Relaxed structures: R-3m AgInO2(01-12) on I4/mmm CaO2(001)

1 cell of AgInO2(01-12) on 2 of CaO2(001), with [2-1-10] along [100]; the film is strained by −0.1% and −0.5% in the plane and +0.6% along its normal. The learned potential PET-MAD placed the film on the substrate, for up to three pairs of terminations. DFT then relaxed up to 6 Å on each side of the interface, with the rest of the substrate held and the rest of the film rigid, and the same atoms of each slab alone.

The interface (9 Ag, 12 Ca, 9 In and 42 O atoms), relaxed in r2SCAN+rVV10:
72
Lattice="3.2731 0 0 0 6.5462 0 0 0 56" pbc="T T F"
O 3.271 3.264 6.616
O 3.271 6.537 6.616
Ca 1.634 1.629 7.438
Ca 1.634 4.902 7.438
O 0 3.267 8.124
O 0 6.54 8.124
O 1.622 1.641 9.977
O 1.622 4.914 9.977
Ca 3.264 0.001 10.739
Ca 3.264 3.274 10.739
O 1.637 1.637 11.475
O 1.637 4.91 11.475
O 0 0 13.288
O 0 3.273 13.288
Ca 1.637 1.637 14.04
Ca 1.637 4.91 14.04
O 0 0 14.792
O 0 3.273 14.792
O 1.637 1.637 16.605
O 1.637 4.91 16.605
Ca 0 0 17.357
Ca 0 3.273 17.357
O 1.637 1.637 18.109
O 1.637 4.91 18.109
O 0 0 19.922
O 0 3.273 19.922
Ca 1.636 4.906 20.612
Ca 1.635 1.656 20.728
O 0.001 3.332 21.418
O 3.272 6.505 21.409
O 1.641 1.589 23.151
O 1.626 4.74 23.469
Ca 0.004 0.001 23.824
Ca 3.265 3.167 24.098
O 1.629 1.602 24.654
O 1.647 5.304 24.867
O 3.27 3.299 26.414
In 1.633 4.501 27.009
Ag 3.269 1.353 27.177
O 3.269 5.847 27.565
O 1.633 4.076 29.134
Ag 1.633 2.099 29.747
In 3.269 5.371 29.705
O 1.633 0.108 30.316
O 3.269 4.864 31.829
Ag 3.273 2.872 32.424
In 1.633 6.146 32.43
O 3.271 0.882 33.032
O 1.632 5.674 34.561
In 3.269 0.41 35.163
Ag 1.636 3.682 35.156
O 1.634 1.693 35.764
O 3.269 6.485 37.294
In 1.633 1.221 37.895
Ag 3.273 4.493 37.889
O 3.271 2.504 38.497
O 1.632 0.75 40.027
In 3.269 2.031 40.628
Ag 1.636 5.304 40.621
O 1.634 3.314 41.229
O 3.269 1.56 42.759
In 1.633 2.842 43.361
Ag 3.273 6.114 43.354
O 3.271 4.125 43.962
O 1.633 2.325 45.468
Ag 1.638 0.332 46.005
In 3.27 3.592 46.093
O 1.634 4.898 46.611
O 3.269 3.177 48.261
Ag 0 1.118 48.692
In 1.633 4.59 48.741
O 3.27 5.7 49.396

The strained slab of R-3m AgInO2(01-12) alone (9 Ag, 9 In and 18 O atoms), relaxed in r2SCAN+rVV10:
36
Lattice="3.2731 0 0 0 6.5462 0 0 0 38.4" pbc="T T F"
O 3.27 3.28 7.711
Ag 3.27 1.322 8.422
In 1.633 4.396 8.352
O 3.27 5.808 8.831
O 1.633 4.08 10.473
In 3.27 5.385 11.004
Ag 1.634 2.104 11.081
O 1.633 0.112 11.618
O 3.269 4.864 13.133
Ag 3.273 2.872 13.728
In 1.633 6.145 13.735
O 3.271 0.882 14.336
O 1.632 5.674 15.866
In 3.269 0.41 16.467
Ag 1.636 3.682 16.461
O 1.634 1.693 17.069
O 3.269 6.485 18.598
In 1.633 1.221 19.2
Ag 3.273 4.493 19.193
O 3.271 2.504 19.801
O 1.632 0.749 21.331
In 3.269 2.031 21.932
Ag 1.636 5.304 21.926
O 1.634 3.314 22.534
O 3.269 1.56 24.064
In 1.633 2.842 24.665
Ag 3.273 6.114 24.658
O 3.271 4.125 25.266
O 1.633 2.325 26.773
Ag 1.639 0.331 27.31
In 3.27 3.592 27.397
O 1.634 4.898 27.915
O 3.27 3.177 29.565
Ag 0 1.118 29.996
In 1.633 4.59 30.045
O 3.27 5.7 30.7
